Relaxed crystal structures

La5RhGa2 (Pbam), relaxed in r2SCAN+rVV10:
{"group": "Pbam", "cell": {"a": 7.949, "b": 12.21, "c": 4.786}, "sites": [["La", "2a", 0, 0, 0], ["La", "4g", 0.1406, 0.2949, 0], ["La", "4h", 0.1894, 0.5769, 0.5], ["Rh", "2c", 0, 0.5, 0], ["Ga", "4h", 0.0769, 0.8331, 0.5]]}

Sr2CaRh (Cmcm), relaxed in r2SCAN+rVV10:
{"group": "Cmcm", "cell": {"a": 4.131, "b": 13.457, "c": 9.893}, "sites": [["Sr", "8f", 0, 0.1473, 0.071], ["Ca", "4c", 0, 0.4052, 0.25], ["Rh", "4c", 0, 0.7628, 0.25]]}

Sr2CaRh (Cmcm), relaxed in LDA:
{"group": "Cmcm", "cell": {"a": 4.038, "b": 13.016, "c": 9.589}, "sites": [["Sr", "8f", 0, 0.1473, 0.0698], ["Ca", "4c", 0, 0.4077, 0.25], ["Rh", "4c", 0, 0.7636, 0.25]]}

La5RhIn2 (Pbam), relaxed in r2SCAN+rVV10:
{"group": "Pbam", "cell": {"a": 8.08, "b": 12.624, "c": 4.953}, "sites": [["La", "2a", 0, 0, 0], ["La", "4g", 0.1289, 0.3002, 0], ["La", "4h", 0.1867, 0.5724, 0.5], ["Rh", "2c", 0, 0.5, 0], ["In", "4h", 0.0835, 0.8326, 0.5]]}

La5RhIn2 (I4/mcm), relaxed in r2SCAN+rVV10:
{"group": "I4/mcm", "cell": {"a": 12.504, "c": 6.257}, "sites": [["La", "4b", 0, 0.5, 0.25], ["La", "16k", 0.0771, 0.2006, 0], ["Rh", "4a", 0, 0, 0.25], ["In", "8h", 0.1622, 0.6622, 0]]}

LaRhAl6 (P4/mmm), relaxed in r2SCAN+rVV10:
{"group": "P4/mmm", "cell": {"a": 4.273, "c": 8.393}, "sites": [["La", "1a", 0, 0, 0], ["Rh", "1b", 0, 0, 0.5], ["Al", "2h", 0.5, 0.5, 0.1491], ["Al", "4i", 0, 0.5, 0.3386]]}

Ba2CaRh (Immm), relaxed in r2SCAN+rVV10:
{"group": "Immm", "cell": {"a": 4.491, "b": 5.701, "c": 13.022}, "sites": [["Ba", "4i", 0, 0, 0.347], ["Ca", "2a", 0, 0, 0], ["Rh", "2d", 0.5, 0, 0.5]]}

Sr2CaRh (Pnma), relaxed in r2SCAN+rVV10:
{"group": "Pnma", "cell": {"a": 7.838, "b": 9.973, "c": 6.924}, "sites": [["Sr", "8d", 0.1671, 0.0704, 0.3277], ["Ca", "4c", 0.0554, 0.25, 0.837], ["Rh", "4c", 0.8751, 0.25, 0.4821]]}

La5RhGa2 (I4/mcm), relaxed in r2SCAN+rVV10:
{"group": "I4/mcm", "cell": {"a": 7.656, "c": 15.38}, "sites": [["La", "4c", 0, 0, 0], ["La", "16l", 0.1783, 0.6783, 0.1524], ["Rh", "4a", 0, 0, 0.25], ["Ga", "8h", 0.3857, 0.8857, 0]]}

Ba2CaRh (C2/m), relaxed in r2SCAN+rVV10:
{"group": "C2/m", "cell": {"a": 7.589, "b": 12.851, "c": 7.368, "beta": 110.77}, "sites": [["Ba", "8j", 0.2507, 0.3303, 0.2374], ["Ca", "4i", 0.2219, 0, 0.2241], ["Rh", "4g", 0, 0.1641, 0]]}
